Relaxed point defects in AgCdInS3 (Cc)

Each is one defect in a periodic cell, named by the atoms that it adds and removes. Nearby atoms may have rearranged, and its site needn't be the most stable one. Unless it was free, the lattice is the bulk crystal's, which may come from another functional.

One S vacancy (Ag8Cd8In8S23, charge +2), relaxed in r2SCAN:
47
Lattice="-0.0143 -7.1719 6.7412 -0.0143 7.1719 6.7412 -12.3912 0 0.0047" pbc="T T T"
S -4.238 2.493 2.435
S -8.35 2.558 2.418
S -10.35 -1.186 2.508
S -2.111 -1.285 2.586
S -6.206 -1.202 2.62
In -4.21 -2.42 3.313
Ag -6.371 1.237 3.35
Cd -8.235 -2.507 3.366
Ag -0.017 -2.564 3.5
Cd -2.702 0.908 3.538
In -9.485 0.82 3.554
S -10.336 -6.022 5.839
S -4.15 -2.45 5.82
S -6.159 -6.006 5.924
S -2.137 -5.961 5.938
S -8.311 -2.337 5.911
S -10.237 1.133 5.851
S -6.177 1.238 5.885
S -2.142 1.253 5.92
S -4.136 4.747 5.867
S -12.398 -2.218 5.992
S -12.368 4.807 6.001
S -8.301 4.817 6.013
Ag -0.034 -4.647 6.074
Cd -8.208 -4.772 6.595
In -4.195 -4.796 6.653
Ag -6.186 -1.151 6.734
Ag -12.359 2.376 6.673
In -4.201 2.403 6.703
In -10.35 5.971 6.708
In -10.327 -1.234 6.757
Cd -2.14 -1.163 6.768
Cd -8.178 2.418 6.843
Cd -2.067 5.988 6.774
Ag -6.171 5.989 6.852
S -12.372 2.324 9.213
S -4.15 2.424 9.203
S -10.306 -1.167 9.252
S -6.187 -1.227 9.251
S -2.193 -1.223 9.291
S -8.282 2.281 9.356
In -10.374 1.205 10.049
In -4.225 -2.342 10.117
Cd -2.068 1.196 10.105
Ag -6.134 1.108 10.16
Cd -8.198 -2.289 10.251
Ag -0.053 -1.779 10.367

One S vacancy (Ag8Cd8In8S23, charge -2), loosely relaxed in r2SCAN:
47
Lattice="-0.0143 -7.1719 6.7412 -0.0143 7.1719 6.7412 -12.3912 0 0.0047" pbc="T T T"
S -4.237 2.463 2.436
S -2.081 -1.078 2.546
S -10.382 -0.933 2.459
S -8.15 2.41 2.504
S -6.187 -1.283 2.566
Cd -1.713 1.591 2.927
In -4.088 -2.309 3.275
Ag -12.349 -2.349 3.416
Cd -8.403 -2.277 3.37
Ag -6.198 1.103 3.448
In -10.555 1.758 3.373
S -2.087 1.188 5.708
S -4.088 -2.441 5.808
S -4.11 4.716 5.788
S -12.38 4.757 5.781
S -10.457 -6.023 5.928
S -6.18 -5.966 5.865
S -2.127 -5.948 5.929
S -8.342 -2.389 5.932
S -12.33 -2.484 6.024
S -10.29 1.047 6.006
S -6.165 1.232 5.989
S -8.339 4.774 5.976
In -4.073 2.329 6.595
Cd -8.274 -4.825 6.734
In -4.2 -4.805 6.676
Cd -1.982 -1.155 6.709
In -10.422 5.923 6.723
Cd -1.998 5.944 6.735
Ag -6.204 -1.222 6.754
Ag -12.395 2.364 6.753
Ag -6.19 5.988 6.764
In -10.361 -1.253 6.851
Cd -8.276 2.349 6.852
Ag -0.398 -4.568 7.472
S -4.032 2.486 9.129
S -2.039 -1.303 9.29
S -6.168 -1.133 9.311
S -12.382 2.376 9.326
S -10.418 -1.262 9.382
S -8.396 2.399 9.412
Ag -0.064 -3.287 9.942
In -4.172 -2.353 9.988
Cd -8.2 -2.411 10.135
Cd -2.033 1.125 10.112
In -10.428 1.157 10.142
Ag -6.132 1.321 10.057

One S vacancy (Ag8Cd8In8S23, charge +1, atomic moments summing to 0.7 μB), relaxed in r2SCAN:
47
Lattice="-0.0143 -7.1719 6.7412 -0.0143 7.1719 6.7412 -12.3912 0 0.0047" pbc="T T T"
S -10.424 -1.179 2.441
S -4.169 2.525 2.417
S -8.411 2.563 2.42
S -2.102 -1.296 2.595
S -6.187 -1.209 2.618
Cd -8.318 -2.471 3.29
In -4.209 -2.429 3.304
Ag -6.277 1.305 3.286
Ag -12.338 -2.502 3.539
Cd -2.69 0.9 3.542
In -9.062 0.58 3.754
S -10.304 -6.054 5.815
S -4.166 -2.441 5.819
S -6.176 -5.988 5.927
S -8.356 -2.345 5.869
S -10.354 1.174 5.891
S -6.197 1.264 5.866
S -2.164 1.26 5.93
S -12.401 4.802 5.939
S -4.151 4.755 5.868
S -2.138 -5.965 5.965
S -12.4 -2.261 6.045
S -8.308 4.804 5.987
Ag -12.379 -4.698 6.09
In -4.203 -4.792 6.638
Cd -8.226 -4.743 6.664
In -10.339 -1.169 6.745
Ag -6.254 -1.142 6.696
In -4.231 2.402 6.712
In -10.374 5.939 6.707
Cd -2.135 -1.164 6.751
Ag -12.4 2.414 6.755
Cd -8.268 2.393 6.81
Cd -2.062 5.969 6.782
Ag -6.207 5.999 6.854
S -10.282 -1.156 9.242
S -6.186 -1.206 9.232
S -4.136 2.41 9.214
S -2.199 -1.214 9.282
S -12.388 2.341 9.283
S -8.276 2.298 9.337
In -10.362 1.207 10.039
In -4.235 -2.318 10.116
Cd -2.06 1.181 10.141
Cd -8.184 -2.35 10.215
Ag -6.147 1.124 10.165
Ag -0.031 -1.77 10.307

One S vacancy (Ag8Cd8In8S23, charge -1, atomic moments summing to 0.6 μB), relaxed in r2SCAN:
47
Lattice="-0.0143 -7.1719 6.7412 -0.0143 7.1719 6.7412 -12.3912 0 0.0047" pbc="T T T"
S -10.406 -0.981 2.44
S -8.306 2.385 2.531
S -4.191 2.462 2.461
S -6.17 -1.247 2.565
S -2.051 -1.096 2.568
Cd -1.772 1.517 3.099
In -10.67 1.596 3.188
Cd -8.355 -2.301 3.344
In -4.092 -2.308 3.284
Ag -6.24 1.17 3.408
Ag -12.354 -2.407 3.474
S -4.088 -2.431 5.818
S -10.331 1.079 5.809
S -2.09 1.204 5.764
S -4.097 4.733 5.819
S -12.359 4.754 5.781
S -10.412 -6.022 5.893
S -6.167 -5.935 5.885
S -8.339 -2.366 5.91
S -8.325 4.79 5.944
S -2.057 -5.918 6.015
S -6.164 1.242 5.959
S -12.351 -2.527 6.074
In -4.102 2.351 6.638
Cd -8.268 -4.793 6.733
In -4.175 -4.792 6.686
In -10.379 -1.219 6.749
Cd -1.989 -1.16 6.735
In -10.397 5.938 6.683
Cd -1.982 5.943 6.748
Ag -6.194 -1.197 6.756
Ag -12.373 2.365 6.768
Cd -8.304 2.354 6.758
Ag -6.184 6.008 6.762
Ag -0.369 -4.596 7.613
S -4.02 2.475 9.174
S -2.023 -1.31 9.328
S -10.416 -1.229 9.284
S -6.17 -1.16 9.31
S -12.365 2.364 9.312
S -8.387 2.394 9.327
Ag -0.051 -3.236 10.003
In -4.166 -2.343 10.024
Cd -8.234 -2.396 10.106
In -10.398 1.161 10.118
Ag -6.156 1.297 10.073
Cd -1.988 1.134 10.174

One Cd vacancy (Ag8Cd7In8S24, charge -1, atomic moments summing to 0.7 μB), relaxed in r2SCAN:
47
Lattice="-0.0143 -7.1719 6.7412 -0.0143 7.1719 6.7412 -12.3912 0 0.0047" pbc="T T T"
S -8.306 2.37 2.407
S -10.316 -1.127 2.453
S -4.134 2.444 2.475
S -6.194 -1.244 2.563
S -2.13 -1.221 2.576
S -12.35 2.348 2.559
In -10.266 1.261 3.285
Ag -12.356 -2.408 3.407
In -4.184 -2.356 3.351
Ag -6.308 1.185 3.365
Cd -2.027 1.209 3.383
Cd -8.28 -2.402 3.478
S -10.341 1.125 5.824
S -4.151 4.75 5.848
S -10.186 -5.982 5.863
S -4.145 -2.441 5.871
S -6.191 1.247 5.922
S -2.149 1.22 5.947
S -12.365 4.808 5.937
S -8.326 4.826 5.926
S -6.259 -5.912 5.96
S -2.107 -5.927 5.964
S -8.298 -2.482 5.98
S -12.355 -2.363 5.951
Ag -12.253 -4.815 6.741
In -4.219 -4.837 6.673
In -10.279 -1.261 6.659
Cd -8.294 2.412 6.74
In -4.192 2.379 6.711
In -10.37 6.051 6.658
Ag -6.32 -1.155 6.753
Cd -2.032 -1.211 6.761
Ag -12.377 2.402 6.774
Cd -2.033 5.988 6.752
Ag -6.211 6.09 6.761
S -10.31 -1.133 9.19
S -4.152 2.446 9.236
S -6.207 -1.189 9.319
S -2.139 -1.217 9.324
S -12.364 2.35 9.311
S -8.348 2.37 9.281
Cd -8.274 -2.501 10.101
Ag -12.353 -2.415 10.127
In -4.199 -2.367 10.052
Cd -2.042 1.206 10.147
In -10.368 1.189 10.151
Ag -6.273 1.162 10.247

One In vacancy (Ag8Cd8In7S24, charge -3), relaxed in r2SCAN:
47
Lattice="-0.0143 -7.1719 6.7412 -0.0143 7.1719 6.7412 -12.3912 0 0.0047" pbc="T T T"
S -4.128 2.463 2.373
S -10.302 -1.15 2.47
S -6.168 -1.238 2.521
S -2.115 -1.206 2.542
S -12.384 2.346 2.577
S -8.321 2.351 2.571
In -10.375 1.228 3.31
Cd -2.192 1.243 3.343
Cd -8.183 -2.391 3.434
Ag -0.026 -2.41 3.427
In -4.157 -2.349 3.417
Ag -6.061 1.209 3.381
S -4.114 -2.604 5.816
S -10.31 1.119 5.842
S -10.325 -6.021 5.866
S -2.12 1.204 5.929
S -4.135 4.74 5.853
S -8.317 4.8 5.934
S -2.284 -5.886 5.98
S -5.962 -5.791 6
S -12.393 -2.375 5.981
S -8.334 -2.386 5.979
S -6.171 1.211 5.956
S -12.38 4.795 5.956
Cd -8.065 -4.897 6.707
Ag -0.162 -4.865 6.731
Ag -6.033 -1.268 6.719
Cd -2.218 -1.264 6.689
In -10.385 -1.248 6.699
In -4.155 2.398 6.703
In -10.373 5.956 6.675
Cd -2.059 6.139 6.701
Ag -6.198 6.22 6.685
Ag -12.397 2.383 6.789
Cd -8.221 2.392 6.767
S -10.322 -1.139 9.232
S -4.133 2.466 9.19
S -6.15 -1.218 9.29
S -2.171 -1.201 9.27
S -12.406 2.335 9.324
S -8.339 2.359 9.319
In -4.173 -2.493 10.056
Cd -8.19 -2.399 10.102
Ag -0.074 -2.399 10.132
In -10.392 1.226 10.093
Ag -6.19 1.147 10.311
Cd -2.11 1.161 10.288

One In vacancy (Ag8Cd8In7S24, charge -2, atomic moments summing to 0.7 μB), relaxed in r2SCAN:
47
Lattice="-0.0143 -7.1719 6.7412 -0.0143 7.1719 6.7412 -12.3912 0 0.0047" pbc="T T T"
S -4.139 2.462 2.349
S -2.117 -1.204 2.544
S -10.308 -1.141 2.481
S -6.165 -1.23 2.552
S -8.3 2.349 2.58
S -12.383 2.353 2.571
In -10.376 1.236 3.32
Cd -2.191 1.246 3.331
Cd -8.204 -2.367 3.442
Ag -0.029 -2.406 3.429
In -4.145 -2.339 3.43
Ag -6.041 1.209 3.399
S -4.16 -2.631 5.831
S -10.31 -6.004 5.878
S -6.108 -5.971 5.871
S -10.302 1.129 5.851
S -2.122 1.182 5.918
S -4.11 4.745 5.85
S -8.311 4.818 5.936
S -2.297 -5.885 5.98
S -12.398 -2.382 5.979
S -8.309 -2.356 5.996
S -6.171 1.232 5.96
S -12.366 4.793 5.955
Ag -0.158 -4.871 6.738
Cd -8.113 -4.821 6.74
Cd -2.23 -1.292 6.686
In -10.397 -1.243 6.705
Ag -6.013 -1.213 6.738
In -4.137 2.394 6.682
In -10.378 5.967 6.693
Ag -6.212 6.091 6.748
Cd -2.034 6.136 6.706
Cd -8.222 2.399 6.783
Ag -0.018 2.379 6.785
S -10.324 -1.135 9.237
S -4.095 2.483 9.177
S -6.143 -1.206 9.315
S -2.169 -1.205 9.266
S -12.404 2.343 9.326
S -8.331 2.378 9.344
In -4.153 -2.501 10.053
Cd -8.207 -2.394 10.095
Ag -0.075 -2.398 10.133
In -10.396 1.23 10.094
Ag -6.12 1.179 10.168
Cd -2.09 1.153 10.283

One interstitial S atom (Ag8Cd8In8S25, charge -2), loosely relaxed in r2SCAN:
49
Lattice="-0.0143 -7.1719 6.7412 -0.0143 7.1719 6.7412 -12.3912 0 0.0047" pbc="T T T"
S -8.54 0.131 1.37
S -4.077 2.435 2.5
S -2.152 -1.228 2.574
S -12.227 2.312 2.593
S -6.139 -1.268 2.707
S -10.884 -1.489 2.774
S -8.261 2.855 2.767
In -10.133 1.044 3.085
Cd -8.469 -2.283 3.22
Ag -6.311 1.273 3.324
In -4.153 -2.389 3.402
Cd -1.934 1.184 3.359
Ag -0.406 -2.815 3.672
S -10.277 1.067 5.671
S -8.345 -2.439 5.833
S -6.111 -5.863 5.881
S -4.078 -2.432 5.922
S -6.127 1.158 5.902
S -2.123 1.241 5.918
S -4.186 4.743 5.871
S -8.363 4.772 5.932
S -12.295 4.902 5.926
S -2.1 -5.99 5.972
S -0.062 -2.43 6.127
Ag -12.267 2.449 6.531
In -10.364 -1.249 6.576
Cd -8.239 2.359 6.574
In -4.126 -4.799 6.717
In -4.185 2.374 6.687
Ag -12.276 -4.915 6.824
Ag -6.289 -1.264 6.752
Cd -2.031 5.911 6.764
Ag -6.311 6.084 6.849
Cd -8.268 -4.787 6.899
Cd -2.05 -1.119 6.862
In -10.325 6.041 6.932
S -10.341 -1.028 9.086
S -0.18 2.258 9.07
S -8.403 2.437 9.143
S -4.104 2.451 9.203
S -6.071 -1.027 9.276
S -2.105 -1.307 9.402
In -10.488 1.33 9.906
Ag -12.221 -2.438 10.138
In -4.223 -2.375 10.087
Ag -6.307 1.398 10.123
Cd -8.221 -1.97 10.206
Cd -2.106 1.11 10.173
S -10.399 1.173 12.33

One interstitial S atom (Ag8Cd8In8S25, charge -1, atomic moments summing to 0.7 μB), loosely relaxed in r2SCAN:
49
Lattice="-0.0143 -7.1719 6.7412 -0.0143 7.1719 6.7412 -12.3912 0 0.0047" pbc="T T T"
S -8.672 -0.054 1.546
S -12.273 2.326 2.545
S -4.094 2.445 2.498
S -2.089 -1.221 2.566
S -6.083 -1.256 2.709
S -8.278 2.783 2.689
S -10.86 -1.482 2.751
In -10.217 1.125 3.168
Cd -8.392 -2.305 3.281
Ag -6.294 1.268 3.333
In -4.095 -2.388 3.378
Cd -1.968 1.198 3.363
Ag -0.352 -2.805 3.672
S -10.363 -5.995 5.645
S -10.283 1.113 5.714
S -6.188 -5.898 5.932
S -4.081 -2.452 5.895
S -8.327 -2.428 5.862
S -6.142 1.183 5.898
S -2.128 1.244 5.918
S -8.346 4.793 5.87
S -4.193 4.756 5.87
S -12.337 4.884 5.891
S -2.141 -5.973 5.951
S -0.029 -2.379 6.089
In -10.328 -1.217 6.591
Cd -8.221 2.397 6.608
Ag -12.31 2.453 6.578
In -4.178 -4.805 6.724
Ag -6.249 -1.237 6.734
In -4.189 2.385 6.683
Ag -12.333 -4.867 6.76
Cd -2.07 -1.124 6.838
Cd -2.051 5.938 6.75
In -10.355 5.998 6.803
Cd -8.319 -4.825 6.885
Ag -6.329 6.064 6.891
S -10.329 -1.033 9.102
S -0.115 2.272 9.118
S -8.361 2.444 9.171
S -4.106 2.448 9.202
S -6.055 -1.036 9.261
S -2.092 -1.293 9.375
In -10.42 1.317 9.934
Ag -12.245 -2.437 10.1
In -4.201 -2.365 10.089
Cd -8.188 -2.025 10.126
Cd -2.103 1.116 10.149
Ag -6.274 1.358 10.159

One interstitial Ag atom (Ag9Cd8In8S24, charge +1), relaxed in r2SCAN:
49
Lattice="-0.0143 -7.1719 6.7412 -0.0143 7.1719 6.7412 -12.3912 0 0.0047" pbc="T T T"
Ag -5.951 0.693 1.398
S -10.334 -1.123 2.448
S -4.102 2.444 2.395
S -2.08 -1.184 2.523
S -12.362 2.391 2.547
S -8.362 2.376 2.465
S -6.195 -1.347 2.705
In -4.06 -2.371 3.313
In -10.398 1.217 3.315
Ag -12.38 -2.416 3.386
Cd -8.379 -2.442 3.414
Cd -2.032 1.217 3.356
Ag -6.675 1.387 3.935
S -10.289 -6.037 5.822
S -6.056 -5.811 5.79
S -4.03 -2.339 5.812
S -10.295 1.141 5.818
S -4.067 4.706 5.813
S -2.023 -5.936 5.899
S -12.344 -2.366 5.907
S -8.315 -2.321 5.936
S -2.053 1.247 5.9
S -12.368 4.816 5.91
S -8.383 4.758 5.899
S -6.121 1.156 6.237
Cd -8.217 -4.751 6.6
In -4.002 -4.679 6.586
In -10.375 -1.202 6.693
In -4.064 2.377 6.71
In -10.392 5.968 6.686
Cd -2.016 6.011 6.728
Ag -12.312 -4.745 6.776
Ag -6.14 -1.354 6.815
Cd -1.946 -1.13 6.765
Ag -12.329 2.433 6.752
Cd -8.265 2.388 6.805
Ag -6.205 5.407 6.891
S -10.329 -1.143 9.198
S -4.059 2.455 9.223
S -6.184 -1.264 9.326
S -2.119 -1.23 9.297
S -8.327 2.347 9.346
S -12.351 2.376 9.272
Ag -6.156 1.158 9.945
In -4.161 -2.384 10.033
Ag -12.38 -2.397 10.135
Cd -8.272 -2.395 10.101
In -10.389 1.197 10.056
Cd -1.988 1.17 10.101

One interstitial Cd atom (Ag8Cd9In8S24, charge +2), loosely relaxed in r2SCAN:
49
Lattice="-0.0143 -7.1719 6.7412 -0.0143 7.1719 6.7412 -12.3912 0 0.0047" pbc="T T T"
S -6.141 -1.116 2.43
S -10.346 -1.031 2.416
S -2.059 -1.124 2.523
S -12.369 2.484 2.521
S -8.393 2.52 2.456
Cd -6.215 1.475 3.126
Cd -8.315 -2.346 3.172
In -4.067 -2.317 3.194
In -10.42 1.291 3.295
Ag -12.35 -2.349 3.379
Cd -1.975 1.256 3.372
Ag -6.226 -0.732 4.944
S -6.207 1.612 5.742
S -10.365 -5.932 5.775
S -8.376 -2.28 5.79
S -4.161 -2.34 5.761
S -10.352 1.223 5.788
S -6.18 -5.84 5.949
S -2.093 -5.828 5.87
S -12.382 -2.279 5.889
S -2.111 1.283 5.897
S -4.051 4.843 5.873
S -12.377 4.893 5.865
S -8.36 4.91 5.979
Ag -6.185 6.061 6.517
Cd -8.307 -4.706 6.613
In -4.133 -4.718 6.59
In -4.093 2.481 6.648
In -10.425 6.076 6.644
In -10.414 -1.11 6.664
Cd -2.041 -1.115 6.728
Ag -12.399 2.521 6.719
Cd -8.37 2.5 6.746
Cd -1.972 6.129 6.72
Ag -12.376 -4.652 6.752
Ag -6.397 -1.969 7.317
S -4.063 -4.602 9.142
S -10.309 -1.044 9.161
S -12.383 2.467 9.232
S -4.144 2.505 9.152
S -2.102 -1.132 9.262
S -8.314 2.404 9.267
S -6.161 -1.136 9.534
In -10.411 1.307 10.009
Ag -12.361 -2.294 10.094
In -4.083 -2.26 10.122
Cd -2.023 1.275 10.069
Cd -8.321 -2.273 10.201
Ag -6.183 1.335 10.158

One interstitial In atom (Ag8Cd8In9S24, charge +3), loosely relaxed in r2SCAN:
49
Lattice="-0.0143 -7.1719 6.7412 -0.0143 7.1719 6.7412 -12.3912 0 0.0047" pbc="T T T"
S -10.268 -1.117 2.443
S -4.004 2.559 2.431
S -6.174 -1.349 2.461
S -2.136 -1.275 2.535
S -0.007 2.329 2.515
Cd -8.272 -2.528 3.239
In -4.147 -2.483 3.227
In -10.43 1.176 3.322
Ag -12.335 -2.279 3.381
Cd -1.998 1.074 3.382
In -6.284 2.78 3.377
Ag -6.233 -0.157 4.521
S -6.229 1.9 5.699
S -10.337 -5.923 5.797
S -4.101 -2.375 5.772
S -8.313 -2.206 5.81
S -10.361 1.203 5.793
S -6.168 -5.866 5.901
S -2.079 -5.858 5.897
S -12.358 -2.341 5.871
S -2.092 1.26 5.89
S -12.343 4.882 5.879
S -4.02 4.89 5.875
S -8.345 4.951 5.987
Cd -8.259 -4.649 6.52
In -4.127 -4.749 6.576
In -10.404 -1.152 6.625
Cd -1.99 -1.152 6.683
Ag -12.392 2.503 6.717
In -3.977 2.541 6.692
In -10.425 6.102 6.692
Ag -6.156 6.103 6.658
Ag -12.368 -4.685 6.759
Cd -8.506 2.571 6.825
Cd -1.924 6.114 6.766
Ag -6.189 -1.805 7.036
S -10.544 -0.994 9.116
S -8.519 -4.573 9.156
S -1.95 -1.056 9.227
S -4.209 2.311 9.16
S -12.379 2.54 9.22
S -8.274 2.212 9.293
S -6.204 -1.757 9.522
In -10.47 1.327 10.037
Ag -12.408 -2.501 10.125
In -3.809 -2.21 10.142
Ag -6.209 0.9 10.132
Cd -1.976 1.34 10.101
Cd -8.764 -2.203 10.276

One interstitial In atom (Ag8Cd8In9S24, charge +1), relaxed in r2SCAN:
49
Lattice="-0.0143 -7.1719 6.7412 -0.0143 7.1719 6.7412 -12.3912 0 0.0047" pbc="T T T"
S -6.165 -1.268 2.405
S -10.332 -1.074 2.421
S -8.503 2.512 2.404
S -2.103 -1.171 2.524
S -0.043 2.437 2.52
In -4.116 -2.357 3.241
In -10.453 1.272 3.247
Cd -8.295 -2.358 3.307
Cd -2.071 1.226 3.322
Ag -12.37 -2.333 3.369
In -6.328 2.824 4.034
Ag -6.195 -0.014 4.406
S -10.33 -5.998 5.788
S -6.148 -5.887 5.821
S -4.07 -2.432 5.755
S -10.317 1.179 5.754
S -4.046 4.757 5.82
S -2.059 -5.927 5.89
S -12.368 -2.343 5.878
S -8.344 -2.321 5.86
S -2.125 1.241 5.864
S -12.352 4.823 5.886
S -8.346 4.844 5.876
S -6.188 1.114 6.513
Ag -6.174 6.049 6.529
Cd -8.228 -4.76 6.621
In -4.121 -4.799 6.588
In -10.392 -1.166 6.616
Cd -2.02 -1.158 6.696
Ag -12.384 2.421 6.693
In -4.075 2.423 6.729
In -10.39 6.008 6.658
Cd -1.98 6.029 6.73
Ag -12.343 -4.716 6.756
Cd -8.377 2.477 6.801
Ag -6.152 -1.561 6.885
S -4.046 -4.62 9.079
S -10.442 -1.011 9.122
S -2.079 -1.111 9.236
S -12.393 2.479 9.213
S -4.091 2.467 9.218
S -6.192 -1.228 9.346
S -8.359 2.403 9.32
In -4.07 -2.264 10.013
Cd -8.446 -2.211 10.037
Ag -6.198 1.207 10.01
In -10.447 1.317 10.036
Ag -0.023 -2.36 10.116
Cd -1.987 1.267 10.107

One interstitial In atom (Ag8Cd8In9S24, charge +2, atomic moments summing to 0.7 μB), relaxed in r2SCAN:
49
Lattice="-0.0143 -7.1719 6.7412 -0.0143 7.1719 6.7412 -12.3912 0 0.0047" pbc="T T T"
S -6.164 -1.386 2.395
S -10.316 -1.083 2.412
S -8.492 2.541 2.432
S -2.106 -1.202 2.511
S -0.03 2.407 2.502
In -4.088 -2.423 3.242
Cd -8.329 -2.42 3.309
In -10.463 1.234 3.28
Cd -2.037 1.176 3.334
Ag -12.357 -2.329 3.367
In -6.32 2.571 3.781
Ag -6.182 -0.158 4.389
S -10.334 -5.968 5.801
S -4.092 -2.397 5.769
S -10.35 1.176 5.771
S -4.095 4.775 5.817
S -6.177 -5.866 5.863
S -2.104 -5.899 5.918
S -12.357 -2.343 5.871
S -8.311 -2.266 5.865
S -2.096 1.228 5.865
S -12.365 4.846 5.886
S -8.33 4.882 5.902
S -6.211 1.344 6.225
In -4.159 -4.762 6.598
Cd -8.25 -4.701 6.596
In -10.393 -1.169 6.64
In -10.402 6.035 6.647
Ag -6.178 6.095 6.575
Ag -12.369 -4.71 6.738
Cd -1.998 -1.17 6.709
Ag -12.393 2.464 6.717
In -3.995 2.459 6.729
Cd -2 6.045 6.719
Cd -8.494 2.543 6.82
Ag -6.148 -1.423 6.915
S -4.076 -4.61 9.146
S -10.427 -1.037 9.142
S -2.032 -1.125 9.25
S -4.097 2.399 9.204
S -12.39 2.477 9.229
S -8.35 2.348 9.311
S -6.168 -1.226 9.359
In -4.034 -2.214 10.043
In -10.457 1.292 10.042
Ag -12.379 -2.41 10.125
Cd -8.412 -2.169 10.101
Ag -6.197 1.204 10.067
Cd -1.966 1.252 10.131

S in place of one Ag atom (Ag7Cd8In8S25, charge +1), loosely relaxed in r2SCAN:
48
Lattice="-0.0143 -7.1719 6.7412 -0.0143 7.1719 6.7412 -12.3912 0 0.0047" pbc="T T T"
S -4.166 2.474 2.421
S -10.392 -1.161 2.469
S -6.14 -1.213 2.526
S -8.282 2.392 2.507
S -0.022 2.599 2.514
S -2.024 -1.247 2.638
In -10.306 1.22 3.174
Cd -8.225 -2.385 3.302
In -4.152 -2.378 3.285
Cd -2.198 1.181 3.326
Ag -6.192 1.173 3.393
Ag -12.357 -2.528 3.619
S -10.393 1.109 5.718
S -4.105 -2.516 5.794
S -4.109 4.691 5.834
S -10.299 -6.092 5.86
S -2.198 -6.132 5.934
S -6.179 -5.996 5.866
S -8.274 -2.419 5.863
S -6.178 1.153 5.916
S -2.097 1.254 5.865
S -12.331 4.728 5.938
S -8.294 4.741 5.947
S -12.383 -2.335 6.225
In -4.183 -4.874 6.649
Cd -8.233 -4.846 6.69
In -10.181 -1.178 6.702
Cd -8.267 2.325 6.705
In -4.198 2.344 6.661
In -10.335 5.917 6.666
Ag -6.171 5.97 6.739
Ag -6.152 -1.254 6.76
Cd -2.221 -1.098 6.767
Cd -2.005 5.843 6.812
Ag -12.365 2.364 6.857
S -0.45 -4.265 7.203
S -10.257 -1.128 9.191
S -4.09 2.445 9.172
S -6.171 -1.206 9.281
S -2.155 -1.204 9.284
S -8.329 2.368 9.255
S -12.344 2.337 9.364
In -4.19 -2.352 10.072
In -10.317 1.208 10.13
Ag -6.178 1.215 10.08
Cd -8.197 -2.388 10.154
Ag -12.371 -2.113 10.218
Cd -2.044 1.188 10.154

S in place of one Cd atom (Ag8Cd7In8S25, charge +2), loosely relaxed in r2SCAN:
48
Lattice="-0.0143 -7.1719 6.7412 -0.0143 7.1719 6.7412 -12.3912 0 0.0047" pbc="T T T"
S -10.308 -1.172 2.455
S -12.36 2.329 2.498
S -4.099 2.476 2.536
S -6.13 -1.173 2.624
S -2.078 -1.224 2.596
S -8.238 2.353 2.608
Cd -8.211 -2.442 3.167
In -10.339 1.205 3.235
In -4.117 -2.366 3.336
Ag -12.344 -2.46 3.375
Cd -1.996 1.178 3.426
Ag -6.2 1.255 3.426
S -10.475 -6.105 5.83
S -10.302 1.021 5.77
S -2.307 -5.997 5.928
S -6.457 -5.383 5.927
S -12.345 -2.46 5.909
S -8.084 -2.366 5.902
S -4.06 -2.333 5.87
S -6.202 1.223 5.933
S -4.134 4.724 5.879
S -0.022 4.741 5.896
S -8.39 4.759 5.915
S -2.113 1.24 5.963
S -8.084 -4.372 6.541
Ag -0.123 -4.892 6.701
In -10.407 -1.28 6.72
Ag -12.307 2.365 6.743
Cd -8.32 2.354 6.732
In -4.174 2.355 6.722
In -10.435 5.928 6.673
In -4.101 -4.605 6.813
Cd -1.92 -1.154 6.794
Cd -2.032 5.941 6.802
Ag -6.046 -1.077 6.911
Ag -6.271 5.444 6.976
S -10.318 -1.208 9.194
S -2.094 -1.228 9.34
S -8.432 2.31 9.279
S -0.037 2.332 9.259
S -4.208 2.438 9.256
S -6.171 -1.137 9.413
Ag -12.373 -2.488 10.126
Cd -8.234 -2.413 10.123
In -4.151 -2.324 10.11
In -10.487 1.143 10.1
Cd -2.095 1.197 10.11
Ag -6.32 1.248 10.18

S in place of one Cd atom (Ag8Cd7In8S25, charge +1, atomic moments summing to 0.7 μB), relaxed in r2SCAN:
48
Lattice="-0.0143 -7.1719 6.7412 -0.0143 7.1719 6.7412 -12.3912 0 0.0047" pbc="T T T"
S -10.338 -1.168 2.448
S -12.378 2.335 2.53
S -4.119 2.472 2.521
S -6.122 -1.17 2.601
S -2.08 -1.226 2.594
S -8.283 2.31 2.65
Cd -8.23 -2.417 3.159
In -4.123 -2.361 3.341
In -10.365 1.2 3.269
Ag -12.353 -2.461 3.404
Ag -6.196 1.241 3.442
Cd -2.017 1.182 3.417
S -10.462 -6.101 5.836
S -6.416 -5.331 5.827
S -8.072 -2.269 5.834
S -10.321 1.016 5.802
S -2.316 -5.997 5.935
S -12.322 -2.479 5.937
S -4.037 -2.331 5.868
S -4.123 4.721 5.873
S -0.031 4.711 5.921
S -8.409 4.77 5.93
S -6.192 1.241 5.957
S -2.126 1.217 5.955
S -8.001 -4.282 6.508
Ag -0.122 -4.919 6.732
In -10.372 -1.293 6.718
Cd -8.324 2.356 6.726
In -4.166 2.355 6.723
In -10.465 5.947 6.665
In -4.143 -4.622 6.792
Cd -1.904 -1.17 6.794
Ag -12.325 2.324 6.765
Cd -2.022 5.948 6.796
Ag -6.022 -1.075 6.924
Ag -6.269 5.439 6.956
S -10.303 -1.203 9.196
S -4.176 2.448 9.249
S -2.103 -1.227 9.339
S -8.445 2.328 9.275
S -0.029 2.331 9.279
S -6.192 -1.184 9.42
Ag -12.364 -2.46 10.143
Cd -8.251 -2.472 10.136
In -4.158 -2.334 10.103
In -10.475 1.139 10.122
Ag -6.309 1.23 10.085
Cd -2.081 1.192 10.127
